Relaxed structures from a DFT study of an O vacancy holding one H in amorphous Ga-Zn oxide (Ga:Zn = 1:1)

They can include metastable forms and reference structures, such as a clean host or a free molecule. Learned potentials proposed many of the starting structures, and made any amorphous part.

A periodic cell (Ga36HO89Zn36, charge -1), relaxed in HSE06:
162
Lattice="12.6629 0 0 0 12.6629 0 0 0 12.6629" pbc="T T T"
Ga 1.247 5.199 0.069
Zn 4.158 6.417 0.074
O 12.046 12.061 0.095
O 0.979 7.009 0.185
Ga 0.584 10.672 0.309
O 6.516 1.546 0.427
Ga 3.633 9.898 0.373
Zn 7.626 12.459 0.404
Zn 2.359 0.472 0.485
O 9.26 0.829 0.453
O 2.338 11.178 0.46
O 3.538 2.003 0.555
Ga 12.275 7.89 1.031
Ga 10.857 0.387 1.171
O 11.865 1.948 1.243
O 8.016 3.696 1.338
O 0.403 4.164 1.4
Ga 6.965 6.345 1.489
O 8.832 6.365 1.479
Ga 9.538 4.6 1.634
Ga 7.719 9.521 1.588
O 0.366 9.474 1.672
O 7.088 11.228 1.771
O 6.526 8.136 2.015
O 4.124 6.492 2.085
O 3.747 9.339 2.081
O 1.393 0.582 2.193
Zn 6.817 2.556 2.232
O 11.559 6.89 2.34
Ga 3.766 2.26 2.357
Ga 0.61 2.318 2.455
O 5.106 3.45 2.5
O 9.303 9.191 2.584
Ga 4.847 8.052 2.769
O 10.456 12.205 2.753
O 4.246 0.515 2.877
Zn 1.885 9.33 2.897
Zn 12.272 5.197 2.999
O 2.282 3.006 3.084
O 10.535 4.257 3.091
Zn 9.822 7.296 3.094
Zn 6.02 12.257 3.088
Ga 4.669 5.091 3.167
O 6.481 5.639 3.163
Ga 2.571 12.6 3.446
Ga 10.121 10.525 3.526
O 7.288 1.159 3.562
Zn 9.061 0.391 3.892
O 2.465 10.838 3.988
O 12.552 2.438 4.188
O 1.41 8.066 4.268
O 5.846 11.04 4.548
Ga 7.596 5.303 4.619
O 8.942 6.475 4.57
O 4.712 8.237 4.589
O 11.53 10.028 4.583
Zn 10.14 3.287 4.746
O 3.709 5.232 4.698
O 8.856 11.254 4.694
O 8.09 3.538 4.777
O 0.614 5.22 4.808
Zn 1.545 3.416 4.867
Zn 4.184 10.2 4.867
Zn 2.278 6.502 5.04
O 2.261 0.587 5.125
Ga 12.524 8.534 5.083
Ga 6.992 2.107 5.214
Zn 12.224 1 5.321
O 11.271 7.237 5.294
O 10.188 1.251 5.389
O 5.258 2.52 5.403
O 7.515 8.685 5.549
Ga 7.352 10.519 5.461
Ga 6.019 7.658 5.803
Zn 1.755 11.437 5.798
Zn 3.799 1.362 5.96
Ga 11.939 5.684 6.026
O 6.497 5.873 6.005
Zn 9.327 7.744 5.997
Zn 4.356 4.144 6.155
O 10.819 4.257 6.315
O 0.059 12.167 6.39
O 7.597 0.859 6.469
O 2.591 3.055 6.452
Zn 11.429 10.685 6.477
O 3.208 10.407 6.597
Ga 9.378 0.488 6.901
O 0.091 9.18 6.859
O 2.434 7.007 6.964
O 4.559 0.12 7.202
O 7.082 10.985 7.22
O 5.306 8.137 7.432
Zn 3.322 8.629 7.397
O 9.976 11.443 7.487
H 9.27 6.256 7.633
Ga 9.731 4.738 7.738
Zn 6.782 4.831 7.721
Ga 6.319 12.626 7.684
O 8.278 3.649 7.779
O 12.107 6.241 7.792
O 4.994 4.167 7.932
O 0.245 2.059 8.14
Ga 1.802 3.006 8.091
Ga 9.6 9.091 8.065
Zn 0.564 0.102 8.185
Ga 12.477 7.996 8.243
Ga 3.72 11.309 8.184
Zn 6.461 9.556 8.444
O 9.719 1.206 8.633
Ga 2.227 6.283 8.606
O 1.486 4.635 8.821
Zn 5.238 6.776 8.918
O 2.366 12.375 8.852
O 6.494 1.247 9.033
Zn 5.118 2.593 8.992
O 3.277 9.583 9.131
O 5.387 11.232 9.106
Zn 8.11 2.294 9.162
Zn 11.304 2.299 9.226
O 11.138 8.824 9.216
O 8.252 9.125 9.323
O 3.071 2.519 9.405
O 10.625 4.283 9.402
O 6.825 5.797 9.441
Zn 10.24 12.012 9.382
O 0.999 7.364 9.549
Zn 12.44 5.163 9.583
O 12.128 12.288 9.649
O 3.645 6.17 9.727
O 5.883 8.338 10.057
Ga 2.802 0.866 10.181
Zn 7.68 7.406 10.16
Zn 3.432 4.346 10.499
Ga 4.343 9.112 10.525
Ga 5.61 11.877 10.801
O 5.18 3.396 10.939
O 8.19 3.432 10.871
Ga 9.578 4.673 10.936
Ga 11.339 9.518 10.945
O 10.097 10.837 10.874
O 9.077 6.396 11.035
O 4.427 0.598 11.059
Zn 6.578 4.771 11.109
Zn 8.29 10.204 11.071
Ga 12.426 0.42 11.228
O 11.492 1.998 11.167
Zn 1.516 8.084 11.269
O 7.331 11.868 11.253
O 0.146 4.502 11.414
O 0.465 9.768 11.37
O 1.518 0.876 11.454
O 4.8 10.481 11.759
O 3.392 8.311 11.97
Ga 5.024 2.031 12.16
O 2.972 4.991 12.263
O 11.065 8.352 12.378
Zn 8.363 2.423 12.538
Ga 11.898 3.265 12.523
O 8.101 8.983 12.544
O 10.316 4.253 12.614
O 6.09 5.952 12.607
Zn 9.369 7.512 12.582

A periodic cell (Ga36HO89Zn36, charge +1), relaxed in r2SCAN:
162
Lattice="12.6629 0 0 0 12.6629 0 0 0 12.6629" pbc="T T T"
O 12.011 12.009 0.036
Zn 4.18 6.624 0.083
O 0.957 6.886 0.09
Ga 1.437 5.107 0.172
Ga 0.532 10.595 0.244
O 9.303 0.782 0.364
O 6.577 1.5 0.375
Ga 3.595 9.943 0.414
O 2.252 11.177 0.437
Zn 7.673 12.402 0.388
Zn 2.285 0.461 0.458
O 3.522 1.958 0.516
Ga 12.337 7.784 1.054
Ga 10.885 0.373 1.16
O 8.084 3.699 1.241
O 11.903 1.93 1.258
O 0.519 4.101 1.453
O 8.843 6.356 1.5
Ga 9.604 4.62 1.606
Ga 6.984 6.361 1.591
O 0.394 9.4 1.636
Ga 7.73 9.463 1.616
O 7.145 11.187 1.769
O 4.16 6.494 2.083
O 6.528 8.13 2.126
O 3.74 9.356 2.108
O 1.43 0.604 2.212
Zn 6.874 2.558 2.16
Ga 3.861 2.231 2.319
O 5.164 3.485 2.291
O 11.56 6.724 2.262
Ga 0.703 2.339 2.483
O 9.338 9.134 2.559
O 10.44 12.185 2.716
O 4.321 0.486 2.834
Ga 4.817 8.064 2.821
Zn 1.865 9.401 2.913
Zn 12.344 5.096 2.955
O 2.426 3.028 3.079
O 10.557 4.229 3.08
Ga 4.657 5.032 3.148
Zn 6.084 12.239 3.085
O 6.484 5.575 3.2
Zn 9.961 7.276 3.208
O 7.343 1.189 3.509
Ga 10.107 10.511 3.492
Ga 2.635 12.651 3.459
Zn 9.098 0.392 3.886
O 2.491 10.888 3.989
O 0.042 2.541 4.22
O 1.426 8.184 4.338
O 8.909 6.466 4.603
O 4.634 8.268 4.636
O 11.526 10.111 4.586
O 5.879 11.104 4.616
Zn 10.089 3.296 4.7
O 3.772 5.237 4.733
O 0.745 5.276 4.682
Ga 7.545 5.319 4.708
O 8.865 11.243 4.692
Zn 1.768 3.502 4.862
Zn 4.201 10.263 4.868
O 8.076 3.578 4.965
Zn 2.376 6.598 4.977
O 11.252 7.319 5.026
O 2.317 0.64 5.148
Ga 6.941 2.124 5.141
O 5.198 2.534 5.138
Ga 12.516 8.637 5.131
Zn 12.334 1.108 5.334
O 10.229 1.363 5.272
Ga 7.382 10.545 5.534
O 7.465 8.702 5.626
Ga 11.955 5.753 5.694
Zn 1.746 11.488 5.773
Ga 5.935 7.711 5.861
Zn 3.855 1.41 5.978
Zn 9.174 7.682 6.036
O 6.43 5.93 6.081
Zn 4.647 4.169 6.18
O 10.867 4.319 6.185
O 0.045 12.186 6.329
Zn 11.265 10.825 6.402
O 7.591 0.963 6.458
O 2.795 3.151 6.489
O 3.22 10.49 6.59
Ga 9.431 0.851 6.873
O 2.297 7.136 6.892
O 12.511 9.215 6.963
O 4.631 0.247 7.319
O 7.097 10.979 7.317
H 9.636 8.407 7.375
Zn 3.222 8.71 7.427
O 9.977 11.832 7.402
O 11.842 6.301 7.51
O 5.219 8.187 7.498
Ga 6.419 12.661 7.643
O 5.761 3.801 7.729
Ga 10.459 5.028 7.809
Zn 7.031 5.212 7.932
O 0.282 2.016 8.038
Ga 1.811 3.009 8.019
O 8.911 5.98 8.011
Zn 0.532 0.062 8.135
Ga 12.337 7.923 8.244
Ga 3.691 11.395 8.168
O 9.676 1.967 8.336
O 1.159 4.648 8.432
Ga 2.15 6.169 8.398
Zn 6.483 9.487 8.504
O 2.34 12.484 8.8
Zn 5.214 2.53 9.019
Zn 5.122 6.862 9.009
Ga 9.247 7.494 9.142
O 2.968 9.664 9.124
O 6.598 1.085 9.172
Zn 11.41 2.291 9.199
O 5.242 11.043 9.193
Zn 10.287 11.534 9.203
Zn 8.137 2.13 9.419
O 3.093 2.632 9.395
O 3.608 5.807 9.385
O 10.897 4.405 9.516
O 0.89 7.13 9.517
O 10.988 8.211 9.48
O 8.016 8.76 9.57
O 11.957 12.415 9.553
O 6.682 5.942 9.716
Zn 0.054 5.177 9.921
Ga 2.767 0.951 10.157
O 5.54 8.368 10.172
Ga 4.134 9.411 10.479
Zn 3.506 4.278 10.581
O 8.277 3.487 10.842
O 10.094 10.611 10.789
Ga 5.638 11.919 10.759
Ga 9.681 4.729 10.924
O 9.187 6.494 10.867
O 4.434 0.644 10.951
O 5.258 3.335 10.951
Ga 11.301 9.274 10.994
Zn 8.254 10.101 11.039
Zn 6.994 7.522 11.107
Ga 12.353 0.402 11.186
O 11.432 2.007 11.152
Zn 6.576 4.71 11.186
Zn 1.509 8.005 11.201
O 7.357 11.774 11.24
O 0.415 9.661 11.298
O 1.458 0.873 11.409
O 0.501 4.224 11.493
O 4.731 10.613 11.817
O 3.313 8.382 11.968
Ga 5.038 1.964 12.172
O 3.16 5.075 12.287
Zn 8.433 2.383 12.507
Ga 11.968 3.202 12.527
O 11.029 8.321 12.53
O 7.967 8.812 12.518
O 10.473 4.372 12.586
O 6.216 6.18 12.56
Zn 9.389 7.428 12.628

A periodic cell (Ga36HO89Zn36, charge +1), relaxed in HSE06:
162
Lattice="12.6629 0 0 0 12.6629 0 0 0 12.6629" pbc="T T T"
O 12.017 12.009 0.034
Zn 4.175 6.608 0.092
O 0.95 6.881 0.099
Ga 1.424 5.105 0.174
Ga 0.527 10.592 0.246
Zn 2.302 0.453 0.448
O 9.311 0.774 0.352
O 6.58 1.508 0.369
Ga 3.577 9.929 0.408
O 2.245 11.166 0.436
Zn 7.67 12.408 0.377
O 3.541 1.952 0.507
Ga 12.333 7.784 1.055
Ga 10.886 0.369 1.153
O 11.908 1.921 1.255
O 8.094 3.688 1.255
O 0.515 4.094 1.452
O 8.838 6.348 1.495
Ga 9.601 4.619 1.61
Ga 6.982 6.372 1.588
O 0.395 9.395 1.632
Ga 7.732 9.469 1.614
O 7.148 11.189 1.76
O 4.176 6.497 2.088
O 6.532 8.137 2.122
O 3.732 9.337 2.095
O 1.447 0.606 2.199
Zn 6.862 2.563 2.157
Ga 3.854 2.233 2.306
O 5.154 3.485 2.31
O 11.562 6.728 2.264
Ga 0.706 2.328 2.476
O 9.336 9.145 2.557
O 10.441 12.185 2.711
O 4.323 0.493 2.819
Ga 4.824 8.07 2.818
Zn 12.337 5.092 2.95
Zn 1.862 9.392 2.92
O 2.421 3.024 3.066
O 10.55 4.229 3.082
Zn 6.088 12.242 3.083
Ga 4.662 5.038 3.153
O 6.488 5.575 3.191
Zn 9.958 7.279 3.199
Ga 2.646 12.649 3.443
O 7.346 1.198 3.512
Ga 10.106 10.516 3.491
Zn 9.097 0.389 3.884
O 2.502 10.89 3.974
O 0.05 2.515 4.208
O 1.413 8.181 4.346
O 8.904 6.477 4.593
O 4.663 8.286 4.628
O 11.516 10.1 4.587
O 5.886 11.116 4.619
Zn 10.065 3.314 4.711
O 3.779 5.245 4.731
O 0.731 5.263 4.689
Ga 7.543 5.333 4.701
O 8.862 11.245 4.684
Zn 1.754 3.475 4.853
Zn 4.208 10.271 4.868
O 8.062 3.592 4.966
Zn 2.352 6.58 4.992
O 11.253 7.307 5.034
O 2.338 0.636 5.125
Ga 6.947 2.127 5.142
Ga 12.504 8.628 5.135
O 5.209 2.528 5.154
Zn 12.293 1.093 5.319
O 10.217 1.368 5.275
Ga 7.383 10.561 5.539
O 7.468 8.723 5.643
Ga 11.95 5.746 5.7
Zn 1.762 11.501 5.755
Ga 5.943 7.728 5.863
Zn 3.861 1.401 5.976
Zn 9.167 7.69 6.032
O 6.45 5.957 6.075
Zn 4.626 4.155 6.177
O 10.856 4.324 6.195
O 0.059 12.188 6.327
Zn 11.285 10.822 6.406
O 7.596 0.969 6.458
O 2.782 3.14 6.485
O 3.223 10.497 6.587
Ga 9.428 0.838 6.873
O 2.309 7.131 6.903
O 12.499 9.198 6.965
O 4.636 0.24 7.316
O 7.101 10.996 7.318
H 9.651 8.386 7.392
Zn 3.227 8.717 7.419
O 9.99 11.829 7.399
O 11.85 6.288 7.514
O 5.222 8.191 7.497
Ga 6.419 0.009 7.644
O 5.738 3.833 7.734
Ga 10.461 5.034 7.816
Zn 7.026 5.228 7.922
Ga 1.819 3.013 8.025
O 8.916 5.971 8.031
Zn 0.544 0.073 8.136
O 0.296 2.023 8.058
Ga 12.319 7.915 8.247
Ga 3.696 11.394 8.165
O 9.684 1.937 8.343
O 1.181 4.65 8.448
Ga 2.145 6.181 8.412
Zn 6.483 9.495 8.501
O 2.353 12.486 8.798
Zn 5.22 2.547 9.018
Zn 5.116 6.874 9.019
O 2.974 9.669 9.118
O 6.603 1.109 9.154
Zn 11.412 2.278 9.205
Ga 9.238 7.485 9.155
O 5.243 11.049 9.189
Zn 10.308 11.551 9.206
Zn 8.151 2.13 9.423
O 3.096 2.632 9.395
O 3.594 5.837 9.41
O 10.892 4.401 9.517
O 0.878 7.133 9.515
O 10.979 8.2 9.487
O 8.011 8.754 9.572
O 11.973 12.423 9.559
O 6.678 5.952 9.711
Zn 0.051 5.168 9.917
Ga 2.78 0.952 10.151
O 5.534 8.382 10.175
Ga 4.12 9.405 10.479
Zn 3.508 4.288 10.583
O 8.285 3.485 10.845
O 10.096 10.599 10.775
Ga 5.622 11.899 10.765
O 4.446 0.644 10.946
Ga 9.686 4.723 10.927
O 9.188 6.482 10.873
O 5.258 3.344 10.954
Ga 11.295 9.265 10.996
Zn 8.259 10.099 11.038
Zn 6.982 7.53 11.107
Ga 12.371 0.404 11.191
O 11.451 2.002 11.158
Zn 6.584 4.717 11.176
Zn 1.494 7.999 11.208
O 7.338 11.762 11.241
O 0.403 9.654 11.307
O 1.475 0.862 11.401
O 0.483 4.233 11.502
O 4.702 10.61 11.812
O 3.304 8.379 11.961
Ga 5.048 1.964 12.16
O 3.143 5.071 12.294
Zn 8.44 2.386 12.52
Ga 11.965 3.2 12.534
O 11.028 8.314 12.529
O 7.969 8.813 12.521
O 10.465 4.357 12.59
O 6.218 6.182 12.562
Zn 9.386 7.426 12.625

A periodic cell (Ga36HO89Zn36, charge +1), relaxed in r2SCAN:
162
Lattice="12.6629 0 0 0 12.6629 0 0 0 12.6629" pbc="T T T"
O 12.058 12.053 0.104
Zn 4.179 6.409 0.166
O 6.587 1.657 0.3
Ga 1.301 5.143 0.263
Ga 3.596 9.898 0.324
Zn 7.719 12.534 0.314
Zn 2.359 0.517 0.427
O 0.994 6.954 0.357
Ga 0.596 10.673 0.398
O 2.343 11.213 0.399
O 9.289 1.029 0.524
O 3.587 2.02 0.505
Ga 10.919 0.482 1.13
Ga 12.283 7.872 1.145
O 11.941 2.046 1.161
O 8.024 3.898 1.319
Ga 7.15 5.634 1.378
O 8.905 6.358 1.433
Ga 9.743 4.633 1.556
O 0.576 4.245 1.683
O 6.437 8.475 1.781
O 0.314 9.498 1.77
Ga 7.841 9.724 1.75
O 7.39 11.477 1.887
O 3.64 9.256 2.027
Zn 6.904 2.511 2.121
O 4.189 6.52 2.11
O 1.423 0.639 2.15
Ga 3.886 2.302 2.305
Ga 0.706 2.425 2.43
O 5.243 3.508 2.426
O 11.596 6.93 2.505
O 9.415 9.226 2.6
Ga 4.899 8.12 2.734
O 10.577 12.245 2.694
O 4.323 0.565 2.885
Zn 1.906 9.331 2.942
Zn 9.807 7.305 3.04
O 2.433 2.959 3.143
O 10.619 4.3 3.063
Zn 12.381 5.269 3.122
O 6.591 5.729 3.137
Zn 6.077 12.347 3.072
Ga 4.775 5.13 3.164
Ga 2.61 0.015 3.42
Ga 10.353 10.557 3.438
O 7.389 1.248 3.519
Zn 9.144 0.409 3.809
O 2.566 10.894 3.938
O 12.617 2.478 4.17
O 1.538 8.088 4.369
O 5.988 11.121 4.534
Zn 10.31 3.262 4.648
Ga 7.722 5.403 4.606
O 9.06 6.593 4.615
O 4.85 8.339 4.562
O 11.705 10.003 4.553
O 3.796 5.242 4.665
O 9.119 11.279 4.727
O 8.188 3.641 4.803
Zn 1.626 3.415 4.866
O 0.733 5.237 4.863
Zn 4.299 10.281 4.851
Zn 2.397 6.498 5.045
O 2.233 0.609 5.134
Ga 7.042 2.224 5.13
O 10.279 1.349 5.233
Ga 0.004 8.556 5.233
Zn 12.426 0.985 5.285
O 5.29 2.501 5.437
Ga 7.512 10.667 5.464
O 11.398 7.286 5.564
O 7.656 8.828 5.57
Zn 1.746 11.389 5.709
Ga 6.131 7.827 5.819
Zn 9.494 8.066 5.806
O 6.546 6.005 5.909
Zn 3.818 1.309 5.976
Zn 4.383 4.126 6.086
Ga 12.085 5.68 6.104
Zn 10.934 10.803 6.212
O 10.946 4.252 6.293
O 0.002 12.023 6.28
O 7.668 1.037 6.428
O 2.673 3.09 6.454
O 3.247 10.4 6.53
H 10.142 9.29 6.723
Ga 9.475 0.827 6.826
O 2.85 6.791 7.02
O 0.625 8.946 6.994
O 4.603 0.061 7.217
O 7.182 11.152 7.209
Zn 2.632 8.717 7.259
O 5.583 8.131 7.549
O 10.036 11.908 7.487
Ga 6.391 0.113 7.598
Zn 6.881 5.08 7.568
Ga 10.087 3.925 7.84
O 12.629 6.153 7.811
O 8.306 4.003 7.903
O 5.014 4.401 7.869
O 0.391 1.919 7.951
Zn 0.701 12.549 8.021
Ga 1.887 2.934 8.087
O 9.897 2.038 8.228
Zn 4.868 6.415 8.198
Ga 3.829 11.14 8.176
Zn 6.608 9.665 8.325
Ga 12.474 7.988 8.355
Ga 2.052 6.263 8.583
O 6.499 1.411 8.935
Zn 5.079 2.718 8.891
O 2.395 12.116 8.853
O 3.272 9.354 9.023
Zn 11.549 1.692 9.139
Zn 8.018 2.499 9.111
O 1.761 4.505 9.112
Zn 10.581 11.071 9.081
O 11.282 9.011 9.217
O 5.403 11.057 9.192
O 3.173 2.292 9.269
O 6.644 5.94 9.335
O 8.062 9.02 9.435
O 10.726 4.601 9.476
O 12.076 12.364 9.469
O 3.614 6.469 9.7
Zn 12.585 5.149 9.801
O 0.895 7.211 9.772
Ga 7.438 7.427 10.014
Ga 2.867 0.682 10.107
Ga 4.095 8.251 10.198
Zn 3.266 4.346 10.529
O 5.067 3.433 10.84
O 8.133 3.579 10.815
Ga 9.502 4.857 10.845
O 5.838 8.114 10.766
Zn 8.393 10.288 10.91
O 10.242 10.752 10.937
Ga 5.608 11.651 10.909
Zn 6.435 4.828 10.958
O 8.767 6.525 11.035
Ga 11.382 9.328 11.04
O 4.466 0.463 11.06
O 11.462 1.824 11.069
Ga 12.451 0.235 11.171
O 7.375 11.897 11.209
O 1.53 0.797 11.348
Zn 1.46 8.006 11.442
O 0.475 9.707 11.495
O 0.294 4.358 11.555
Ga 5.029 1.996 12.037
O 3.361 8.292 11.958
Ga 11.834 3.129 12.312
O 2.991 5.04 12.277
O 5.158 10.494 12.294
Zn 8.386 2.525 12.417
O 11.07 8.132 12.416
O 10.318 4.261 12.475
Zn 6.21 8.805 12.484
O 6.102 5.869 12.595
Zn 9.255 7.604 12.598
O 8.15 9.21 12.609

A periodic cell (Ga36HO89Zn36, charge +1), relaxed in HSE06:
162
Lattice="12.6629 0 0 0 12.6629 0 0 0 12.6629" pbc="T T T"
Zn 4.17 6.357 0.14
O 12.075 12.048 0.112
Ga 1.265 5.147 0.233
O 6.6 1.642 0.32
O 0.988 6.954 0.308
Ga 3.596 9.895 0.331
Zn 7.733 12.525 0.322
Zn 2.371 0.508 0.419
Ga 0.603 10.665 0.406
O 2.346 11.205 0.412
O 9.304 1.015 0.524
O 3.602 2.017 0.481
Ga 10.932 0.48 1.131
Ga 12.292 7.864 1.122
O 11.957 2.038 1.154
O 8.021 3.899 1.331
Ga 7.141 5.628 1.378
O 8.892 6.35 1.432
Ga 9.738 4.639 1.562
O 0.566 4.245 1.659
O 6.438 8.476 1.776
O 0.33 9.475 1.759
Ga 7.85 9.71 1.756
O 7.39 11.459 1.889
O 3.65 9.245 2.025
O 1.457 0.658 2.143
Zn 6.886 2.523 2.133
O 4.191 6.511 2.088
Ga 3.874 2.305 2.283
Ga 0.719 2.429 2.418
O 5.224 3.513 2.425
O 11.589 6.884 2.441
O 9.418 9.225 2.611
Ga 4.906 8.104 2.723
O 10.58 12.243 2.694
O 4.336 0.573 2.851
Zn 1.917 9.32 2.947
Zn 9.831 7.296 3.039
O 2.438 2.99 3.12
O 10.609 4.283 3.061
Zn 12.377 5.245 3.13
O 6.566 5.724 3.128
Zn 6.083 12.339 3.077
Ga 4.746 5.129 3.163
Ga 2.638 0.013 3.402
Ga 10.344 10.562 3.444
O 7.383 1.255 3.526
Zn 9.133 0.399 3.8
O 2.577 10.899 3.922
O 12.645 2.456 4.149
O 1.529 8.079 4.366
O 4.881 8.344 4.546
O 11.704 10.007 4.542
Ga 7.694 5.421 4.592
O 9.027 6.607 4.596
O 5.984 11.136 4.557
Zn 10.226 3.293 4.66
O 3.792 5.261 4.674
O 9.105 11.278 4.719
O 8.155 3.658 4.795
Zn 1.624 3.385 4.868
O 0.7 5.215 4.901
Zn 4.297 10.269 4.851
O 2.293 0.617 5.107
Ga 7.044 2.223 5.137
Zn 2.351 6.474 5.082
Zn 12.34 0.971 5.234
O 10.258 1.356 5.225
Ga 12.653 8.544 5.212
O 5.305 2.521 5.457
O 11.385 7.266 5.46
Ga 7.508 10.673 5.473
O 7.652 8.841 5.601
Zn 1.771 11.428 5.688
Ga 6.13 7.834 5.828
Zn 9.486 8.062 5.805
O 6.55 6.017 5.918
Zn 3.85 1.311 5.971
Zn 4.378 4.141 6.098
Ga 12.026 5.684 6.11
Zn 10.978 10.79 6.218
O 10.902 4.242 6.287
O 0.024 12.053 6.264
O 7.675 1.039 6.429
O 2.679 3.086 6.469
O 3.239 10.41 6.531
H 10.181 9.258 6.744
Ga 9.477 0.81 6.824
O 2.752 6.824 7.042
O 0.566 8.935 6.978
O 4.619 0.068 7.226
O 7.198 11.169 7.217
Zn 2.572 8.751 7.28
O 10.062 11.898 7.473
Ga 6.4 0.121 7.599
Zn 6.904 5.06 7.555
O 5.598 8.138 7.558
Ga 10.079 3.907 7.848
O 8.301 3.96 7.893
O 5.027 4.422 7.879
O 12.371 6.16 7.854
O 0.395 1.958 8.003
Zn 0.697 12.6 8.013
Ga 1.883 2.97 8.09
O 9.898 2.014 8.224
Ga 3.832 11.153 8.169
Zn 4.963 6.429 8.279
Ga 12.437 7.97 8.342
Zn 6.64 9.671 8.326
Ga 2.172 6.296 8.677
O 2.414 12.173 8.818
O 6.499 1.418 8.928
Zn 5.093 2.742 8.905
O 3.264 9.399 9.027
Zn 8.037 2.478 9.13
O 1.749 4.547 9.091
Zn 10.615 11.063 9.075
Zn 11.537 1.697 9.165
O 11.303 9.035 9.231
O 5.403 11.045 9.191
O 3.144 2.356 9.341
O 6.702 5.939 9.337
O 8.088 9.019 9.442
O 10.701 4.526 9.499
O 12.091 12.373 9.472
Zn 12.557 5.167 9.738
O 3.689 6.548 9.729
O 0.918 7.225 9.723
Ga 7.47 7.432 10.029
Ga 2.872 0.689 10.109
Ga 4.127 8.328 10.202
Zn 3.171 4.111 10.604
O 8.132 3.565 10.831
O 5.869 8.137 10.758
O 5.089 3.402 10.859
Ga 9.497 4.837 10.859
Zn 8.414 10.293 10.919
O 10.254 10.772 10.939
Ga 5.612 11.643 10.9
O 4.474 0.457 11.045
Zn 6.434 4.818 10.956
O 8.788 6.514 11.041
Ga 11.387 9.348 11.047
O 11.47 1.807 11.09
Ga 12.459 0.225 11.176
O 7.37 11.887 11.218
O 1.538 0.783 11.345
Zn 1.471 8.024 11.408
O 0.269 4.359 11.523
O 0.478 9.714 11.5
O 3.366 8.317 11.944
Ga 5.061 1.964 12.041
O 2.953 5.013 12.245
Ga 11.833 3.127 12.312
O 5.145 10.495 12.282
Zn 8.393 2.523 12.445
O 11.072 8.15 12.412
O 10.31 4.244 12.489
Zn 6.223 8.831 12.482
O 6.101 5.854 12.591
Zn 9.268 7.597 12.604
O 8.164 9.208 12.617
